Relaxed structures: Fm-3m CaF2(110) on F-43m GaN(110)

2 cells of CaF2(110) on 3 of GaN(110), with [001] along [1-1-2]; the film is strained by +1.5% and +1.5% in the plane and −1.3% along its normal. The learned potential PET-MAD placed the film on the substrate, for up to three pairs of terminations. DFT then relaxed up to 6 Å on each side of the interface, with the rest of the substrate held and the rest of the film rigid, and the same atoms of each slab alone.

The interface (20 Ca, 40 F, 36 Ga and 36 N atoms), relaxed in r2SCAN+rVV10:
132
Lattice="3.1795 4.4965 0 -6.359 4.4965 0 0 0 50.4" pbc="T T F"
N -3.177 3.362 6.834
N 0.003 3.362 6.834
N -3.177 7.858 6.834
Ga -1.588 2.466 7.062
Ga 1.592 2.466 7.062
Ga -1.588 6.962 7.062
Ga 0.002 0.015 8.391
Ga -3.177 4.512 8.391
Ga 0.002 4.512 8.391
N -4.768 5.612 8.431
N -1.588 5.612 8.431
N 1.591 5.612 8.431
Ga -1.589 2.258 10.043
Ga 1.591 2.258 10.043
N -3.179 3.382 10.016
N 0.001 3.382 10.016
Ga -1.589 6.754 10.043
N -3.179 7.878 10.016
Ga 0 0 11.609
N -1.59 1.124 11.609
Ga -3.179 4.497 11.609
Ga 0 4.497 11.609
N -4.769 5.621 11.609
N -1.59 5.621 11.609
Ga -1.59 2.248 13.199
Ga 1.59 2.248 13.199
N -3.179 3.372 13.199
N 0 3.372 13.199
Ga -1.59 6.745 13.199
N -3.179 7.869 13.199
Ga 0 0 14.789
N -1.59 1.124 14.789
Ga -3.179 4.497 14.789
Ga 0 4.497 14.789
N -4.769 5.621 14.789
N -1.59 5.621 14.789
Ga -1.59 2.248 16.378
Ga 1.59 2.248 16.378
N -3.179 3.372 16.378
N 0 3.372 16.378
Ga -1.59 6.745 16.378
N -3.179 7.869 16.378
Ga 0 0 17.968
N -1.59 1.124 17.968
Ga -3.179 4.497 17.968
Ga 0 4.497 17.968
N -4.769 5.621 17.968
N -1.59 5.621 17.968
N -0.001 3.361 19.534
Ga -1.592 2.244 19.555
N -3.181 3.368 19.561
Ga -4.761 6.744 19.553
Ga -1.596 6.742 19.569
N -3.178 7.875 19.56
Ga -6.347 4.511 21.145
Ga -3.187 4.487 21.148
Ga -0.006 4.504 21.082
N -4.756 5.632 21.138
N 1.584 5.622 21.14
N -1.599 5.619 21.166
N -0.004 3.332 22.66
Ga -4.732 6.779 22.734
Ga -1.603 2.25 22.769
N -3.206 3.347 22.759
Ga -1.615 6.734 22.81
N -3.151 7.9 22.755
Ga 0.033 4.674 23.975
Ga 0.034 0.209 24.226
Ga -3.244 4.601 24.215
N 1.57 5.607 24.328
N -4.742 5.73 24.317
N -1.584 5.52 24.369
F -2.975 8.306 25.865
F -3.356 3.92 26.084
Ca -4.482 6.825 26.504
F -0.238 2.954 26.619
Ca -1.359 4.842 26.694
F -2.64 6.319 27.64
Ca -4.411 3.579 28.255
F 2.152 3.819 28.251
F -5.266 5.664 28.305
F -0.197 5.906 28.251
Ca -1.136 1.567 28.416
F -2.087 3.687 28.505
F -0.317 2.7 30.227
Ca -4.357 7.143 30.217
F -1.978 7.184 30.202
F -3.577 4.938 30.268
Ca -1.195 4.928 30.269
F 1.191 4.988 30.328
Ca -1.181 1.569 32.14
Ca -4.361 3.817 32.14
F -1.982 3.809 32.14
F -5.161 6.058 32.14
F -0.38 6.074 32.14
F -3.559 8.322 32.14
F -0.38 2.702 34.034
Ca -1.181 4.941 34.034
F 1.198 4.934 34.034
F -3.559 4.95 34.034
Ca -4.361 7.189 34.034
F -1.982 7.182 34.034
Ca -1.181 1.569 35.928
Ca -4.361 3.817 35.928
F -1.982 3.809 35.928
F -5.161 6.058 35.928
F -0.38 6.074 35.928
F -3.559 8.322 35.928
F -0.38 2.702 37.822
Ca -1.181 4.941 37.822
F 1.198 4.934 37.822
F -3.559 4.95 37.822
Ca -4.361 7.189 37.822
F -1.982 7.182 37.822
Ca -1.181 1.569 39.687
Ca -4.361 3.817 39.687
F -1.979 3.811 39.725
F -5.159 6.059 39.725
F -0.379 6.073 39.726
F -3.559 8.322 39.726
F -0.373 2.706 41.583
F 1.194 4.923 41.584
F -3.552 4.954 41.583
F -1.986 7.172 41.584
Ca -1.18 4.938 41.693
Ca -4.359 7.187 41.693
Ca -1.179 1.566 43.331
Ca -4.359 3.814 43.331
F -2.026 3.742 43.51
F -5.206 5.99 43.51
F -0.332 6.136 43.518
F -3.512 8.384 43.518

The strained slab of Fm-3m CaF2(110) alone (20 Ca and 40 F atoms), relaxed in r2SCAN+rVV10:
60
Lattice="3.1795 4.4965 0 -6.359 4.4965 0 0 0 30.24" pbc="T T F"
F -0.331 2.768 6.604
F 1.161 4.879 6.605
F -3.511 5.016 6.604
F -2.018 7.128 6.605
Ca -1.175 4.948 6.769
Ca -4.354 7.196 6.769
Ca -1.175 1.576 8.418
Ca -4.354 3.824 8.418
F -1.98 3.81 8.521
F -5.159 6.058 8.521
F -0.369 6.087 8.521
F -3.549 8.335 8.521
F -0.375 2.708 10.381
Ca -1.175 4.949 10.416
F 1.204 4.942 10.381
F -3.555 4.957 10.381
Ca -4.355 7.197 10.416
F -1.975 7.19 10.381
Ca -1.176 1.577 12.279
Ca -4.355 3.825 12.279
F -1.976 3.817 12.279
F -5.156 6.066 12.279
F -0.374 6.082 12.279
F -3.554 8.33 12.279
F -0.374 2.71 14.174
Ca -1.176 4.949 14.173
F 1.203 4.942 14.173
F -3.554 4.958 14.174
Ca -4.355 7.197 14.173
F -1.976 7.19 14.173
Ca -1.176 1.577 16.067
Ca -4.355 3.825 16.067
F -1.976 3.817 16.068
F -5.156 6.066 16.068
F -0.374 6.082 16.068
F -3.554 8.33 16.068
F -0.374 2.71 17.962
Ca -1.176 4.949 17.962
F 1.203 4.942 17.962
F -3.554 4.958 17.962
Ca -4.355 7.197 17.962
F -1.976 7.19 17.962
Ca -1.176 1.577 19.827
Ca -4.355 3.825 19.827
F -1.974 3.819 19.865
F -5.154 6.067 19.865
F -0.374 6.081 19.865
F -3.554 8.33 19.865
F -0.367 2.714 21.722
F 1.199 4.931 21.723
F -3.547 4.962 21.722
F -1.98 7.18 21.723
Ca -1.175 4.946 21.832
Ca -4.354 7.195 21.832
Ca -1.174 1.574 23.47
Ca -4.354 3.822 23.47
F -2.021 3.75 23.649
F -5.2 5.998 23.649
F -0.327 6.144 23.657
F -3.506 8.393 23.657
